Relaxed structures: I41md TaAs(001) on F-43m GaP(100)

5 cells of TaAs(001) on 4 of GaP(100), with [120] along [01-1]; the film is strained by +0.0% and +0.0% in the plane and +0.2% along its normal. The learned potential PET-MAD placed the film on the substrate, for up to three pairs of terminations. DFT then relaxed up to 6 Å on each side of the interface, with the rest of the substrate held and the rest of the film rigid, and the same atoms of each slab alone.

The interface (20 As, 28 Ga, 28 P and 20 Ta atoms), relaxed in r2SCAN+rVV10:
96
Lattice="0 7.6854 0 -7.6854 0 0 0 0 43.2" pbc="T T F"
Ga -5.764 1.923 7.371
Ga -1.921 5.766 7.371
P -1.918 0.254 7.502
P -1.916 3.591 7.502
P -5.761 4.096 7.502
P -5.759 7.434 7.502
Ga -7.683 3.841 8.949
Ga -3.838 3.842 8.948
Ga -7.681 7.685 8.948
Ga -3.84 7.684 8.949
P -7.679 1.92 10.334
P -3.845 1.92 10.332
P -3.836 5.762 10.334
P -0.002 5.763 10.332
Ga -5.759 1.921 11.688
Ga -1.92 1.922 11.681
Ga -5.763 5.765 11.681
Ga -1.917 5.763 11.688
P -5.764 0 13.042
P -1.921 0 13.042
P -5.764 3.843 13.042
P -1.921 3.843 13.042
Ga -3.843 0 14.4
Ga 0 0 14.4
Ga -3.843 3.843 14.4
Ga 0 3.843 14.4
P -3.843 1.921 15.759
P 0 1.921 15.759
P -3.843 5.764 15.759
P 0 5.764 15.759
Ga -5.764 1.921 17.117
Ga -1.921 1.921 17.117
Ga -5.764 5.764 17.117
Ga -1.921 5.764 17.117
P -5.764 0 18.476
P -1.921 0 18.476
P -5.764 3.843 18.476
P -1.921 3.843 18.476
Ga -3.836 0.079 19.841
Ga -7.676 3.806 19.806
Ga -3.846 3.884 19.847
Ga -0.003 7.597 19.832
P -0.044 1.868 21.1
P -7.626 5.663 21.237
P -3.816 5.843 21.169
P -3.852 1.991 21.26
Ga -5.882 2.004 22.513
Ga -1.853 1.987 22.586
Ga -5.684 5.772 22.64
Ga -1.893 5.775 22.55
P -1.607 7.679 23.864
P -5.946 0.041 24.024
P -1.885 3.887 24.12
Ga -6.454 3.511 24.346
P -4.213 4.585 24.253
Ga -3.821 0.808 24.493
Ta -3.617 2.974 26.118
Ta -5.077 6.032 26.079
Ta -6.673 1.415 26.228
Ta -0.507 4.397 26.19
Ta -2.054 7.58 26.295
As -1.29 2.163 27.123
As -2.8 5.276 27.116
As -7.436 6.749 27.054
As -4.372 0.667 27.174
As -5.872 3.715 27.18
Ta -0.498 0.627 29.062
Ta -5.123 2.182 29.106
Ta -2.052 3.717 29.079
Ta -6.646 5.268 29.082
Ta -3.576 6.782 29.081
As -2.802 1.404 30.047
As -7.433 2.955 30.047
As -1.269 6.018 30.046
As -4.346 4.49 30.06
As -5.887 7.56 30.051
Ta -4.347 0.642 31.995
Ta -1.273 2.179 31.995
Ta -5.884 3.716 31.995
Ta -2.81 5.253 31.995
Ta -7.421 6.79 31.995
As -6.653 1.41 32.977
As -3.579 2.947 32.977
As -0.504 4.484 32.977
As -5.116 6.021 32.977
As -2.042 7.559 32.977
Ta -2.81 1.408 34.983
Ta -7.422 2.945 34.983
Ta -4.347 4.482 34.983
Ta -1.273 6.019 34.983
Ta -5.885 7.557 34.983
As -0.507 0.638 35.941
As -5.118 2.176 35.941
As -2.044 3.713 35.941
As -6.655 5.25 35.941
As -3.581 6.787 35.941

The strained slab of I41md TaAs(001) alone (20 As and 20 Ta atoms), relaxed in r2SCAN+rVV10:
40
Lattice="0 7.6854 0 -7.6854 0 0 0 0 23.04" pbc="T T F"
Ta -6.649 1.408 6.675
Ta -0.442 4.524 6.696
Ta -5.128 5.976 6.732
Ta -3.56 2.931 6.79
Ta -2.014 7.607 6.774
As -2.777 5.266 7.18
As -4.362 0.62 7.263
As -1.222 2.217 7.303
As -5.877 3.692 7.343
As -7.397 6.81 7.346
Ta -5.094 2.179 9.347
Ta -2.018 3.732 9.311
Ta -3.551 6.793 9.297
Ta -0.476 0.654 9.359
Ta -6.628 5.26 9.368
As -2.787 1.417 10.323
As -7.402 2.958 10.329
As -4.315 4.492 10.322
As -1.258 6.03 10.322
As -5.851 7.563 10.327
Ta -4.322 0.65 12.281
Ta -1.248 2.187 12.281
Ta -5.86 3.724 12.281
Ta -2.785 5.261 12.281
Ta -7.397 6.798 12.281
As -6.628 1.418 13.264
As -3.554 2.955 13.264
As -0.48 4.492 13.264
As -5.091 6.029 13.264
As -2.017 7.566 13.264
Ta -2.786 1.416 15.269
Ta -7.397 2.953 15.269
Ta -4.323 4.49 15.269
Ta -1.249 6.027 15.269
Ta -5.86 7.564 15.269
As -0.482 0.646 16.227
As -5.093 2.183 16.227
As -2.019 3.72 16.227
As -6.631 5.257 16.227
As -3.557 6.794 16.227
